Relaxed surfaces of Mg2TiC2Zr3 (R3m)

Miller indices refer to the conventional cell with roughly a = 3.3 Å, c = 46.6 Å. A slab's termination, or an adsorbate's site, needn't be the most stable one. Unless it was free, the lattice is the bulk crystal's, which may come from another functional.

A (0001) slab with H added as an adsorbate (C6HMg6Ti3Zr9), relaxed in RPBE with the first 15 atoms held:
25
Lattice="0 5.7114 0 -4.9462 2.8557 0 0 0 27.9241" pbc="T T F"
Mg 0 0 6.357
Mg -1.649 2.856 6.357
Mg -3.297 5.711 6.357
Ti -1.649 0.952 8.852
Ti -3.297 3.808 8.852
Ti 0 3.808 8.852
C -3.297 1.904 9.884
C 0 1.904 9.884
C -1.649 4.759 9.884
Zr 0 0 11.182
Zr -1.649 2.856 11.182
Zr -3.297 5.711 11.182
Mg -1.649 0.952 13.911
Mg -3.297 3.808 13.911
Mg 0 3.808 13.911
Zr -3.297 1.904 16.632
Zr 0 1.904 16.659
Zr -1.649 4.759 16.659
C -4.933 2.848 17.92
C -1.662 2.848 17.92
C -3.297 5.727 17.92
Zr -1.674 0.967 19.18
Zr -3.297 3.778 19.18
Zr -4.921 6.678 19.18
H -3.297 1.904 20.229

A (0001) slab with H added as an adsorbate (C6HMg6Ti3Zr9), relaxed in RPBE with the first 15 atoms held:
25
Lattice="0 5.7114 0 -4.9462 2.8557 0 0 0 27.9241" pbc="T T F"
Mg 0 0 6.357
Mg -1.649 2.856 6.357
Mg -3.297 5.711 6.357
Ti -1.649 0.952 8.852
Ti -3.297 3.808 8.852
Ti 0 3.808 8.852
C -3.297 1.904 9.884
C 0 1.904 9.884
C -1.649 4.759 9.884
Zr 0 0 11.182
Zr -1.649 2.856 11.182
Zr -3.297 5.711 11.182
Mg -1.649 0.952 13.911
Mg -3.297 3.808 13.911
Mg 0 3.808 13.911
Zr -3.278 1.894 16.653
Zr 0 1.929 16.653
Zr -1.668 4.75 16.653
C 0 0.002 17.848
C -1.649 2.858 17.945
C -3.297 5.713 17.945
Zr -1.605 0.929 19.195
Zr -3.341 3.785 19.195
Zr 0 3.86 19.195
H 0 0.003 20.389

A (0001) slab with OH added as an adsorbate (C6HMg6OTi3Zr9), relaxed in RPBE with the first 15 atoms held:
26
Lattice="0 5.7114 0 -4.9462 2.8557 0 0 0 27.9241" pbc="T T F"
Mg 0 0 6.357
Mg -1.649 2.856 6.357
Mg -3.297 5.711 6.357
Ti -1.649 0.952 8.852
Ti -3.297 3.808 8.852
Ti 0 3.808 8.852
C -3.297 1.904 9.884
C 0 1.904 9.884
C -1.649 4.759 9.884
Zr 0 0 11.182
Zr -1.649 2.856 11.182
Zr -3.297 5.711 11.182
Mg -1.649 0.952 13.911
Mg -3.297 3.808 13.911
Mg 0 3.808 13.911
Zr 0 1.903 16.638
Zr -1.649 4.759 16.638
Zr -3.298 7.614 16.616
C -4.935 2.849 17.916
C -1.661 2.849 17.916
C -3.298 5.724 17.917
Zr -1.682 0.971 19.175
Zr -3.298 3.769 19.174
Zr -4.913 6.682 19.175
O -3.298 1.904 20.534
H -3.297 1.904 21.503

A (0001) slab with OH added as an adsorbate (C6HMg6OTi3Zr9), relaxed in RPBE with the first 15 atoms held:
26
Lattice="0 5.7114 0 -4.9462 2.8557 0 0 0 27.9241" pbc="T T F"
Mg 0 0 6.357
Mg -1.649 2.856 6.357
Mg -3.297 5.711 6.357
Ti -1.649 0.952 8.852
Ti -3.297 3.808 8.852
Ti 0 3.808 8.852
C -3.297 1.904 9.884
C 0 1.904 9.884
C -1.649 4.759 9.884
Zr 0 0 11.182
Zr -1.649 2.856 11.182
Zr -3.297 5.711 11.182
Mg -1.649 0.952 13.911
Mg -3.297 3.808 13.911
Mg 0 3.808 13.911
Zr -0.002 1.93 16.65
Zr -1.674 4.745 16.65
Zr -3.276 7.601 16.65
C -1.65 2.855 17.931
C -3.299 5.71 17.931
C -0.002 5.71 17.859
Zr -3.341 3.783 19.192
Zr -0.002 3.854 19.192
Zr -1.609 6.639 19.192
O -0.002 5.71 20.588
H -0.002 5.709 21.559
